Relaxed point defects in TaVO5 (Pnma)

Each is one defect in a periodic cell, named by the atoms that it adds and removes. Nearby atoms may have rearranged, and its site needn't be the most stable one. Unless it was free, the lattice is the bulk crystal's, which may come from another functional.

F in place of one O atom (FO39Ta8V8, charge +1), loosely relaxed in r2SCAN:
56
Lattice="-7.5298 -6.7979 0 7.5298 -6.7979 0 0 -6.7979 7.806" pbc="T T T"
O -5.175 -8.512 0.042
O 2.356 -8.473 0.04
O 0.381 -11.897 0.093
O 0.352 -5.1 0.071
V -6.597 -8.49 1.02
V 0.935 -8.501 1.019
F 2.748 -11.9 1.441
O 2.725 -5.098 1.436
Ta -2.971 -11.895 1.804
O -2.873 -9.917 1.907
O 4.599 -9.927 1.91
O -2.925 -7.065 1.91
O 4.659 -7.074 1.91
Ta -2.783 -5.096 1.892
O 0.925 -13.854 1.975
O 0.932 -9.937 1.97
O 0.88 -7.079 1.987
O 0.882 -3.117 1.982
Ta 0.711 -11.896 2.106
Ta 0.883 -5.098 2.054
O -1.015 -5.095 2.442
O -1.062 -11.892 2.484
V -2.846 -8.495 2.871
V 4.682 -8.497 2.873
O -1.418 -15.313 3.845
O -3.42 -11.894 3.812
O 4.124 -11.894 3.809
O -1.417 -8.482 3.844
O 1.403 -11.891 3.925
O 1.413 -5.096 3.926
O -4.134 -8.508 3.966
O 3.395 -8.481 3.968
V -4.695 -11.894 4.929
V 2.826 -11.892 4.918
O 1.035 -15.285 5.388
O 1.036 -8.505 5.388
Ta -0.8 -15.297 5.715
Ta -0.8 -8.495 5.714
O -0.872 -17.288 5.815
O -0.906 -13.308 5.811
O -0.904 -10.484 5.811
O -0.872 -6.503 5.814
O -4.659 -13.305 5.897
O 2.868 -13.299 5.88
O -4.659 -10.482 5.896
O 2.871 -10.488 5.882
Ta 2.965 -15.294 5.981
Ta 2.965 -8.492 5.984
O -2.727 -15.307 6.306
O -2.727 -8.481 6.303
V -0.94 -11.896 6.775
V 6.62 -11.896 6.784
O -0.36 -15.302 7.736
O -0.361 -8.489 7.736
O -2.351 -11.894 7.797
O 5.19 -11.897 7.771
